Relaxed structures from a DFT study of F on O's site in amorphous In-Zn oxide (In:Zn = 1:3)

They can include metastable forms and reference structures, such as a clean host or a free molecule. Learned potentials proposed many of the starting structures, and made any amorphous part.

A periodic cell (FIn18O80Zn54, charge +1), relaxed in r2SCAN:
153
Lattice="12.2725 0 0 0 12.2725 0 0 0 12.2725" pbc="T T T"
Zn 2.081 0.525 0.111
O 11.951 8.841 0.184
O 6.94 1.75 0.275
Zn 2.526 9.298 0.265
Zn 3.241 3.17 0.43
Zn 10.098 7.992 0.376
In 9.027 1.523 0.516
F 9.348 10.566 0.506
O 0.097 12.173 0.496
O 4.559 6.807 0.572
Zn 5.425 5.049 0.665
In 10.572 4.402 0.843
O 10.95 2.384 0.935
O 0.407 4.54 1.145
O 7.258 5.552 1.219
O 1.882 7.718 1.373
O 2.067 1.943 1.523
Zn 5.261 11.129 1.482
O 3.99 9.646 1.581
Zn 7.326 7.494 1.653
Zn 5.805 2.216 1.791
O 4.545 3.698 1.815
O 9.168 8.224 2.13
Zn 0.15 8.644 2.086
O 9.011 0.399 2.248
Zn 0.356 2.685 2.222
O 7.15 10.603 2.304
Zn 1.031 5.821 2.426
In 3.862 7.511 2.444
O 5.065 0.45 2.545
Zn 0.198 11.827 2.466
Zn 9.359 10.409 2.632
Zn 7.849 4.497 2.83
O 9.92 4.759 2.788
Zn 3.173 1.104 2.901
O 11.453 10.182 2.869
Zn 7.26 0.313 3.038
O 2.829 5.762 3.063
O 7.159 2.722 3.157
O 5.926 7.644 3.152
O 11.97 1.195 3.302
O 12.048 7.088 3.26
Zn 3.185 10.226 3.268
O 2.062 11.738 3.273
In 9.897 6.832 3.603
Zn 10.104 0.8 3.812
In 3.773 4.171 3.856
In 6.491 9.497 3.898
O 2.764 8.443 4.012
O 8.016 5.966 4.129
O 0.457 3.692 4.263
Zn 10.783 3.922 4.346
O 3.953 2.134 4.425
O 9.373 11.267 4.511
O 4.689 10.235 4.631
Zn 1.053 7.816 4.652
O 6.705 0.376 4.9
O 5.513 4.644 4.908
Zn 6.29 6.452 4.926
Zn 4.819 12.209 4.881
In 6.229 2.572 5.056
Zn 0.067 1.82 5.15
O 10.268 2.197 5.201
Zn 1.558 11.474 5.178
O 10.208 8.176 5.267
In 11 10.218 5.324
Zn 3.722 8.638 5.631
O 0.766 9.582 5.571
O 10.328 5.233 5.738
O 7.458 9.485 5.73
O 12.048 12.059 5.651
O 2.945 4.284 5.92
Zn 1.031 4.693 5.877
Zn 8.38 4.962 5.859
Zn 7.973 11.454 5.929
O 3.192 0.008 5.992
O 0.91 6.654 6.183
O 5.045 7.359 6.243
Zn 11.32 6.907 6.302
O 7.692 3.232 6.433
In 3.213 2.26 6.587
Zn 4.13 5.553 6.797
O 7.638 6.491 6.765
O 5.269 1.848 6.937
O 1.127 1.899 6.88
In 8.839 8.249 6.969
Zn 5.991 8.987 6.959
In 9.375 2.03 7.066
Zn 1.213 9.365 7.421
Zn 0.133 0.183 7.499
O 3.254 9.17 7.461
O 10.068 9.993 7.479
O 8.236 0.26 7.564
O 5.739 10.879 7.596
O 0.176 4.534 7.75
In 3.629 11.249 7.741
Zn 10.522 4.924 7.765
Zn 6.427 3.117 8.022
Zn 6.266 0.504 8.113
O 5.445 4.742 8.111
O 10.339 6.966 8.05
O 1.508 11.225 8.145
O 10.895 1.085 8.277
O 2.902 6.1 8.44
Zn 0.929 6.278 8.426
O 9.409 3.586 8.502
O 7.25 8.491 8.511
In 6.752 6.32 8.645
In 0.706 2.786 8.802
O 2.91 3.053 8.79
O 0.588 8.295 8.838
Zn 11.044 9.063 8.922
In 9.606 11.819 9.15
In 3.537 7.963 9.194
Zn 6.447 10.213 9.317
O 4.267 0.043 9.401
O 6.612 1.865 9.567
In 4.022 4.735 9.768
O 5.114 6.722 9.938
O 11.473 10.872 9.883
Zn 3.193 1.567 9.953
Zn 1.12 11.462 10.01
Zn 9.954 2.823 10.141
O 8.252 6.3 10.082
Zn 10.331 6.487 10.105
O 4.867 9.375 10.149
O 8.096 10.672 10.184
O 1.225 1.131 10.331
O 0.013 6.129 10.316
Zn 8.226 8.411 10.319
O 11.866 3.257 10.552
O 10.116 8.469 10.618
Zn 0.498 7.935 10.855
Zn 4.138 10.989 10.898
O 9.925 0.885 10.96
Zn 7.054 3.134 11.03
O 2.459 8.014 11.002
Zn 5.672 0.983 11.207
O 5.492 4.181 11.197
Zn 0.66 4.672 11.408
O 2.638 4.668 11.503
Zn 5.461 7.9 11.465
Zn 11.857 1.514 11.598
O 2.319 10.98 11.554
O 8.875 3.558 11.682
O 3.833 1.509 11.78
Zn 8.163 5.505 11.799
In 11.236 10.703 11.899
O 5.77 11.42 11.919
O 7.211 8.453 12.112
Zn 7.418 10.426 12.08
O 10.044 6.129 12.178
Zn 2.707 6.479 12.209

A periodic cell (FIn18O80Zn54, charge +1), relaxed in HSE06:
153
Lattice="12.2725 0 0 0 12.2725 0 0 0 12.2725" pbc="T T T"
Zn 2.176 0.551 0.122
O 11.935 8.671 0.068
O 6.948 1.765 0.24
Zn 2.621 9.326 0.242
Zn 10.064 7.956 0.316
O 0.233 0.059 0.449
Zn 3.264 3.193 0.446
F 9.299 10.681 0.407
In 9.009 1.539 0.52
Zn 5.429 5.093 0.641
O 4.547 6.836 0.592
O 10.917 2.384 0.922
In 10.569 4.404 0.865
O 0.392 4.504 1.167
O 7.25 5.595 1.216
O 1.967 7.834 1.337
Zn 5.351 11.121 1.469
O 2.162 1.939 1.581
Zn 7.302 7.53 1.642
O 4.058 9.68 1.61
Zn 5.839 2.28 1.755
O 4.57 3.75 1.81
Zn 0.191 8.479 1.947
Zn 0.365 2.594 2.067
O 9.171 8.222 2.095
O 11.471 10.297 2.205
O 8.977 0.437 2.271
O 5.159 0.505 2.43
O 7.188 10.578 2.382
In 3.815 7.51 2.461
Zn 0.323 11.906 2.452
Zn 9.35 10.451 2.567
Zn 7.837 4.548 2.824
O 9.908 4.793 2.786
Zn 0.88 5.44 2.835
Zn 7.19 0.313 3.018
Zn 3.305 1.075 2.954
O 2.788 5.754 3.064
O 7.163 2.765 3.155
O 5.892 7.65 3.166
O 12.011 1.237 3.328
O 12.032 7.087 3.257
Zn 3.265 10.243 3.291
O 2.114 11.743 3.325
In 9.881 6.874 3.602
Zn 10.129 0.79 3.794
In 3.807 4.201 3.841
In 6.497 9.468 3.926
O 2.748 8.469 4.028
O 8.019 6.009 4.131
O 0.437 3.939 4.184
Zn 10.751 3.924 4.342
O 3.989 2.182 4.435
O 9.498 11.218 4.492
Zn 1.018 7.845 4.634
O 4.718 10.199 4.702
O 6.741 0.356 4.918
O 5.524 4.647 4.911
Zn 6.275 6.457 4.922
In 6.216 2.557 5.019
Zn 0.042 1.799 5.178
O 10.295 2.19 5.209
Zn 1.562 11.455 5.202
O 10.206 8.19 5.298
Zn 4.966 12.052 5.333
O 0.703 9.592 5.573
In 10.949 10.24 5.618
O 10.299 5.224 5.727
Zn 3.694 8.612 5.653
O 7.504 9.479 5.737
O 12.061 12.056 5.691
Zn 8.352 4.957 5.845
O 2.948 4.285 5.904
Zn 1.052 4.73 5.909
Zn 8.039 11.444 5.9
O 3.178 12.26 6.089
O 0.898 6.698 6.192
Zn 11.299 6.885 6.31
O 5.028 7.358 6.261
O 7.688 3.201 6.397
In 3.227 2.27 6.558
O 1.132 1.942 6.838
Zn 4.118 5.54 6.811
O 7.605 6.479 6.762
O 5.267 1.797 6.896
Zn 6.009 8.976 6.922
In 8.848 8.189 7.014
In 9.361 1.99 7.062
Zn 1.174 9.325 7.429
Zn 0.181 0.226 7.536
O 3.195 9.148 7.477
O 5.66 10.886 7.508
O 8.241 0.237 7.552
O 10.071 9.943 7.563
O 0.173 4.53 7.729
Zn 10.507 4.878 7.728
In 3.544 11.201 7.841
Zn 6.412 3.097 7.974
O 10.296 6.873 8.039
Zn 6.283 0.49 8.125
O 5.422 4.714 8.114
O 1.441 11.175 8.213
O 10.868 1.015 8.26
O 2.889 6.089 8.444
Zn 0.908 6.281 8.431
O 9.407 3.542 8.469
O 7.231 8.469 8.494
In 6.72 6.281 8.624
In 0.75 2.833 8.795
O 2.931 3.065 8.76
O 0.485 8.302 8.839
Zn 11.01 9.173 9.122
In 3.551 7.938 9.174
Zn 6.436 10.204 9.228
In 9.608 11.892 9.28
O 4.295 0.038 9.393
O 6.592 1.877 9.542
In 4.011 4.736 9.78
Zn 3.184 1.552 9.909
O 5.111 6.718 9.92
O 8.194 6.221 10.056
Zn 10.339 6.477 10.077
O 4.863 9.384 10.088
O 8.036 10.766 10.082
Zn 1.027 11.464 10.087
O 1.218 1.152 10.174
Zn 9.938 2.911 10.159
O 11.399 10.89 10.185
O 0.029 6.09 10.292
Zn 8.124 8.276 10.307
O 11.879 3.264 10.534
O 9.982 8.394 10.595
Zn 0.562 7.887 10.807
O 9.873 1.009 10.939
Zn 4.167 10.99 10.889
Zn 7.043 3.135 11.001
O 2.508 8.008 10.975
Zn 5.671 0.985 11.206
O 5.488 4.198 11.188
Zn 0.656 4.669 11.438
Zn 11.827 1.507 11.509
O 2.639 4.686 11.515
Zn 5.409 7.911 11.456
O 2.352 10.994 11.549
O 3.825 1.548 11.734
O 8.849 3.578 11.701
Zn 8.168 5.49 11.804
Zn 7.448 10.433 11.93
O 5.79 11.418 11.895
O 10.05 6.083 12.14
O 7.165 8.473 12.083
Zn 2.683 6.491 12.258
In 11.381 10.66 12.27

A periodic cell (FIn18O80Zn54, charge -1), relaxed in r2SCAN:
153
Lattice="12.2725 0 0 0 12.2725 0 0 0 12.2725" pbc="T T T"
Zn 2.699 6.452 0.016
Zn 2.126 0.653 0.064
Zn 10.152 8.142 0.16
Zn 2.572 9.278 0.217
F 9.501 10.387 0.152
O 7.07 1.276 0.408
O 0.246 0.23 0.495
Zn 3.354 3.216 0.493
In 9.112 1.613 0.65
Zn 5.432 4.935 0.713
O 4.578 6.741 0.709
In 10.47 4.523 0.774
O 10.995 2.527 0.956
O 0.31 4.686 1.116
O 1.932 7.769 1.346
Zn 5.312 11.168 1.317
O 7.199 5.49 1.376
Zn 7.581 8.856 1.436
O 4.043 9.645 1.506
O 2.117 2.079 1.556
O 7.201 10.705 1.577
O 4.743 3.501 1.881
Zn 0.195 8.501 1.914
O 9.611 0.177 2.039
Zn 6.027 1.878 1.976
O 9.483 8.464 2.046
Zn 0.351 2.746 2.06
O 11.708 10.309 2.173
In 3.677 7.431 2.535
Zn 9.64 10.544 2.476
Zn 0.317 12.01 2.465
O 4.897 0.326 2.583
Zn 6.821 6.842 2.668
O 9.932 4.864 2.781
Zn 0.842 5.479 2.817
Zn 3.131 1.156 2.911
Zn 7.963 4.387 2.898
O 2.76 5.588 2.964
O 7.392 2.619 3.186
Zn 3.283 10.222 3.204
O 12.109 1.352 3.335
O 12.043 7.125 3.266
O 2.108 11.719 3.275
In 9.894 6.968 3.541
Zn 10.144 0.823 3.743
In 3.918 4.173 3.825
O 5.339 7.308 3.847
In 6.563 9.252 3.871
O 7.999 6.087 4.094
O 2.714 8.505 4.095
O 0.436 3.998 4.181
Zn 10.761 3.945 4.314
O 3.971 2.15 4.441
O 9.529 11.189 4.437
O 4.804 10.139 4.567
Zn 4.849 12.123 4.615
Zn 0.988 7.887 4.654
O 5.712 4.511 4.809
In 6.332 2.469 5.023
Zn 1.545 11.433 5.134
Zn 0.092 1.847 5.154
O 10.305 2.199 5.152
O 6.614 0.337 5.258
O 10.182 8.183 5.32
Zn 6.129 6.308 5.409
Zn 3.881 8.581 5.623
O 0.67 9.608 5.573
In 10.934 10.245 5.644
O 12.038 12.08 5.61
O 10.28 5.2 5.727
Zn 8.062 11.371 5.697
Zn 8.363 4.941 5.845
O 7.439 9.447 5.823
O 3.005 4.35 5.888
Zn 1.084 4.753 5.886
O 3.218 12.244 5.891
O 0.881 6.708 6.199
Zn 11.275 6.861 6.302
O 7.726 3.201 6.447
In 3.245 2.281 6.532
O 4.98 7.376 6.713
O 1.158 1.949 6.791
O 7.583 6.421 6.799
O 5.257 1.931 6.991
In 9.42 2.008 7.044
Zn 3.943 5.579 7.024
In 8.82 8.195 7.054
Zn 6.06 9.09 7.215
Zn 6.401 0.39 7.333
Zn 0.185 0.216 7.442
O 3.202 9.188 7.445
Zn 1.208 9.301 7.399
O 8.387 0.195 7.47
O 10.072 9.956 7.593
O 0.176 4.521 7.687
Zn 10.511 4.864 7.741
In 3.554 11.263 7.667
O 5.685 10.901 7.785
O 10.242 6.825 8.033
Zn 6.418 3.109 8.071
O 1.414 11.182 8.106
O 5.396 4.752 8.16
O 10.988 1.113 8.256
O 9.474 3.511 8.503
Zn 0.837 6.267 8.452
O 2.803 6.112 8.569
O 7.319 8.426 8.62
O 2.869 3.118 8.746
In 6.709 6.346 8.734
In 0.65 2.788 8.773
O 0.492 8.283 8.803
Zn 11.04 9.155 9.115
In 3.597 7.983 9.176
In 9.658 11.96 9.273
O 3.987 12.256 9.376
O 6.82 2.146 9.686
Zn 6.106 10.839 9.704
Zn 3.155 1.611 9.873
In 4.001 4.718 9.854
O 5.072 6.692 10.04
Zn 1.021 11.509 9.96
O 8.055 5.592 10.128
Zn 10.124 6.404 10.066
O 11.405 10.901 10.117
O 1.182 1.176 10.198
Zn 9.862 2.913 10.241
O 12.158 6.088 10.277
Zn 8.099 9.023 10.34
O 4.794 9.398 10.273
O 7.983 11.005 10.252
O 9.873 8.343 10.435
O 11.838 3.32 10.531
Zn 7.298 3.76 10.721
Zn 0.564 7.838 10.759
Zn 3.888 11.058 10.925
O 9.924 1.014 10.971
O 2.496 7.944 10.987
Zn 5.723 1.444 11.173
O 5.43 4.017 11.283
Zn 0.636 4.71 11.422
Zn 11.83 1.609 11.541
O 2.618 4.663 11.558
Zn 5.357 7.924 11.569
O 2.104 10.959 11.585
O 5.587 11.659 11.604
O 3.776 1.6 11.711
O 8.874 3.525 11.884
O 7.277 8.121 11.933
Zn 7.938 6.21 11.983
Zn 7.553 11.58 12.142
O 9.895 6.254 12.153
O 12.02 8.741 12.243
In 11.556 10.776 12.239

A periodic cell (FIn18O80Zn54, charge -1), relaxed in HSE06:
153
Lattice="12.2725 0 0 0 12.2725 0 0 0 12.2725" pbc="T T T"
Zn 2.123 0.649 0.044
Zn 2.719 6.468 0.013
Zn 10.164 8.127 0.161
Zn 2.585 9.283 0.219
F 9.521 10.399 0.153
O 7.079 1.292 0.41
O 0.239 0.218 0.469
Zn 3.36 3.206 0.487
In 9.12 1.614 0.633
Zn 5.429 4.944 0.73
O 4.578 6.756 0.731
In 10.464 4.518 0.787
O 10.994 2.528 0.925
O 0.295 4.676 1.123
Zn 5.331 11.173 1.318
O 7.198 5.495 1.377
O 1.938 7.779 1.351
Zn 7.595 8.877 1.432
O 2.115 2.056 1.537
O 4.052 9.661 1.497
O 7.22 10.722 1.56
O 4.729 3.51 1.889
Zn 0.188 8.496 1.915
O 9.594 0.212 2.046
Zn 6.032 1.879 1.987
Zn 0.344 2.716 2.03
O 9.487 8.45 2.042
O 11.704 10.315 2.158
Zn 0.326 12.012 2.447
In 3.655 7.415 2.55
Zn 9.641 10.573 2.463
O 4.896 0.325 2.588
Zn 6.81 6.833 2.68
O 9.929 4.863 2.783
Zn 0.829 5.459 2.827
Zn 3.126 1.15 2.91
Zn 7.959 4.394 2.894
O 2.75 5.583 2.994
O 7.367 2.637 3.21
Zn 3.294 10.214 3.195
O 12.107 1.349 3.332
O 12.034 7.122 3.268
O 2.108 11.706 3.275
In 9.884 6.973 3.535
Zn 10.152 0.82 3.755
In 3.922 4.176 3.834
O 5.314 7.286 3.847
In 6.553 9.215 3.883
O 8.002 6.084 4.097
O 2.705 8.506 4.093
O 0.427 3.992 4.207
Zn 10.756 3.947 4.326
O 3.943 2.161 4.434
O 9.536 11.183 4.442
O 4.812 10.126 4.564
Zn 4.86 12.111 4.611
Zn 0.979 7.887 4.661
O 5.697 4.503 4.831
In 6.333 2.475 5.037
Zn 1.541 11.43 5.132
Zn 0.081 1.853 5.157
O 10.301 2.197 5.169
O 6.614 0.346 5.26
O 10.174 8.173 5.31
Zn 6.12 6.306 5.416
Zn 3.874 8.577 5.621
O 0.655 9.605 5.581
In 10.932 10.241 5.642
O 12.04 12.076 5.61
O 10.27 5.188 5.74
Zn 8.062 11.366 5.7
O 7.44 9.438 5.817
O 3.01 4.347 5.901
Zn 1.095 4.763 5.893
Zn 8.356 4.941 5.865
O 3.224 12.235 5.892
O 0.867 6.712 6.204
Zn 11.258 6.852 6.298
In 3.242 2.28 6.508
O 7.722 3.192 6.455
O 4.974 7.382 6.708
O 1.168 1.952 6.804
O 7.572 6.424 6.808
O 5.242 1.936 6.978
In 9.41 1.995 7.05
Zn 3.941 5.572 7.049
In 8.821 8.181 7.045
Zn 6.073 9.086 7.217
Zn 6.388 0.387 7.319
Zn 0.181 0.227 7.44
Zn 1.213 9.306 7.406
O 8.373 0.194 7.473
O 3.204 9.187 7.46
O 10.068 9.927 7.566
O 0.193 4.525 7.697
Zn 10.53 4.847 7.738
In 3.549 11.255 7.659
O 5.676 10.897 7.778
O 10.234 6.81 8.032
Zn 6.397 3.112 8.068
O 1.417 11.187 8.099
O 10.953 1.07 8.245
O 5.399 4.765 8.184
O 9.49 3.496 8.493
Zn 0.841 6.279 8.457
O 2.81 6.126 8.588
O 7.331 8.418 8.616
In 6.715 6.35 8.744
In 0.702 2.817 8.777
O 2.884 3.137 8.762
O 0.479 8.294 8.806
Zn 11.03 9.168 9.108
In 3.607 7.988 9.185
In 9.649 11.971 9.281
O 3.984 12.253 9.351
O 6.8 2.165 9.689
Zn 6.111 10.833 9.695
Zn 3.16 1.606 9.859
In 4.006 4.734 9.87
O 5.076 6.705 10.038
Zn 1.02 11.509 9.952
O 8.043 5.59 10.132
Zn 10.139 6.414 10.067
O 11.399 10.909 10.119
O 1.184 1.178 10.175
Zn 9.877 2.926 10.24
O 7.991 10.999 10.241
O 12.171 6.09 10.285
Zn 8.11 9.015 10.338
O 4.798 9.401 10.271
O 9.883 8.344 10.44
O 11.86 3.315 10.51
Zn 7.287 3.764 10.735
Zn 0.575 7.842 10.754
Zn 3.897 11.068 10.904
O 9.912 1.021 10.962
O 2.506 7.954 10.985
Zn 5.727 1.44 11.177
O 5.42 4.043 11.295
Zn 0.636 4.705 11.43
Zn 11.823 1.595 11.508
O 2.62 4.677 11.565
Zn 5.366 7.927 11.574
O 2.116 10.962 11.573
O 5.593 11.667 11.59
O 3.778 1.602 11.693
O 8.881 3.527 11.884
O 7.283 8.122 11.936
Zn 7.952 6.217 11.986
Zn 7.55 11.593 12.128
O 9.907 6.239 12.152
O 12.027 8.739 12.242
In 11.568 10.761 12.231

A periodic cell (In18O81Zn54), relaxed in r2SCAN:
153
Lattice="12.2725 0 0 0 12.2725 0 0 0 12.2725" pbc="T T T"
O 9.893 6.392 0.066
Zn 2.633 6.454 0.081
Zn 10.23 8.264 0.099
O 12.011 9.072 0.086
Zn 2.192 0.508 0.205
Zn 2.579 9.328 0.276
O 6.974 1.508 0.404
Zn 7.363 9.9 0.458
O 9.324 9.929 0.54
O 0.17 12.25 0.508
Zn 3.188 3.219 0.584
O 4.557 6.697 0.644
Zn 5.441 4.931 0.745
In 9.031 1.702 0.813
In 10.513 4.564 0.813
O 11.02 2.515 1.107
O 0.342 4.708 1.11
O 7.254 5.425 1.312
O 1.921 7.808 1.397
O 1.987 1.984 1.549
Zn 5.354 11.22 1.53
O 4.112 9.608 1.563
O 9.688 0.072 1.888
O 4.658 3.519 1.871
Zn 5.907 1.905 2.035
Zn 0.17 8.603 1.97
O 7.076 10.529 2.291
Zn 0.314 2.738 2.353
Zn 7.282 6.945 2.448
In 3.812 7.456 2.491
Zn 9.243 10.439 2.526
Zn 0.207 11.769 2.465
O 4.806 0.375 2.656
O 9.939 4.795 2.827
Zn 0.877 5.554 2.786
Zn 7.955 4.333 2.902
O 8.611 8.303 2.889
Zn 2.987 1.087 2.991
O 2.809 5.631 2.963
O 11.581 10.089 2.955
O 7.368 2.566 3.182
Zn 3.29 10.161 3.242
O 12.001 7.103 3.271
O 2.06 11.616 3.302
O 12.111 1.157 3.423
O 5.717 7.473 3.495
Zn 10.153 0.727 3.683
In 9.9 6.839 3.754
In 3.813 4.127 3.869
In 6.688 9.327 3.882
O 0.456 3.966 4.088
O 2.771 8.399 4.068
O 7.966 5.859 4.183
Zn 10.779 3.875 4.367
O 9.461 11.246 4.415
O 3.81 2.112 4.466
Zn 1.039 7.793 4.643
O 4.813 10.092 4.61
Zn 4.806 12.072 4.684
O 5.596 4.475 4.86
In 6.335 2.481 5.066
In 11.085 10.128 5.139
O 6.572 0.352 5.238
O 10.295 2.125 5.17
Zn 6.214 6.308 5.166
Zn 1.595 11.372 5.204
Zn 0.005 1.602 5.287
O 10.287 8.132 5.429
O 0.803 9.52 5.613
Zn 3.784 8.614 5.656
Zn 8.072 11.414 5.703
O 10.323 5.146 5.785
O 7.534 9.451 5.796
O 12.072 11.932 5.776
Zn 1.05 4.662 5.913
O 2.959 4.278 5.954
Zn 8.38 4.931 5.953
O 3.216 12.196 6.021
O 0.923 6.606 6.176
Zn 11.355 6.816 6.429
O 7.721 3.193 6.52
O 4.989 7.283 6.452
In 3.214 2.215 6.578
O 7.609 6.477 6.812
O 1.118 1.864 6.902
O 5.254 1.918 7.026
Zn 4.009 5.535 6.976
Zn 6.025 8.95 6.953
In 9.414 2.007 7.078
In 8.878 8.225 7.073
Zn 6.3 0.3 7.291
O 8.315 0.212 7.406
O 3.206 9.138 7.485
Zn 1.192 9.323 7.457
Zn 0.187 0.097 7.614
O 10.107 9.947 7.601
O 5.636 10.768 7.585
O 0.185 4.471 7.793
Zn 10.51 4.79 7.834
In 3.551 11.216 7.834
O 10.266 6.768 8.073
Zn 6.426 3.015 8.155
O 5.443 4.694 8.19
O 10.924 1.043 8.333
O 1.458 11.138 8.351
Zn 0.852 6.222 8.546
O 9.486 3.425 8.648
O 2.818 6.055 8.552
O 7.243 8.477 8.577
In 6.708 6.347 8.709
O 2.92 3.023 8.839
In 0.743 2.737 8.872
O 0.588 8.234 8.875
In 9.669 11.658 8.905
Zn 11.146 9.123 9.067
In 3.471 7.961 9.229
Zn 6.237 10.273 9.358
O 4.277 12.269 9.441
O 6.946 2.083 9.829
In 4.008 4.724 9.848
Zn 3.209 1.48 9.963
O 5.049 6.697 9.97
O 7.97 10.924 9.969
O 8.13 5.707 10.135
Zn 10.154 6.38 10.102
O 11.364 10.903 10.093
O 4.761 9.38 10.243
Zn 10.02 2.524 10.265
Zn 8.192 8.923 10.285
Zn 1.019 11.416 10.258
O 1.259 1.125 10.371
O 12.155 6.142 10.393
O 9.959 8.325 10.368
O 11.892 3.212 10.633
Zn 7.577 3.854 10.624
Zn 0.489 7.959 10.935
Zn 7.446 0.255 11.068
O 2.449 7.95 11.056
Zn 4.33 11.152 11.056
O 9.565 0.691 11.151
O 5.598 4.117 11.22
Zn 5.623 2.143 11.355
Zn 0.65 4.725 11.442
Zn 5.299 7.884 11.53
O 2.643 4.654 11.571
O 2.46 11.038 11.641
O 3.834 1.619 11.818
O 9.068 3.489 11.836
O 7.199 8.171 11.837
Zn 12.149 1.737 11.908
Zn 7.963 6.331 12.005
O 6.07 11.244 11.954
In 10.757 11.225 12.113
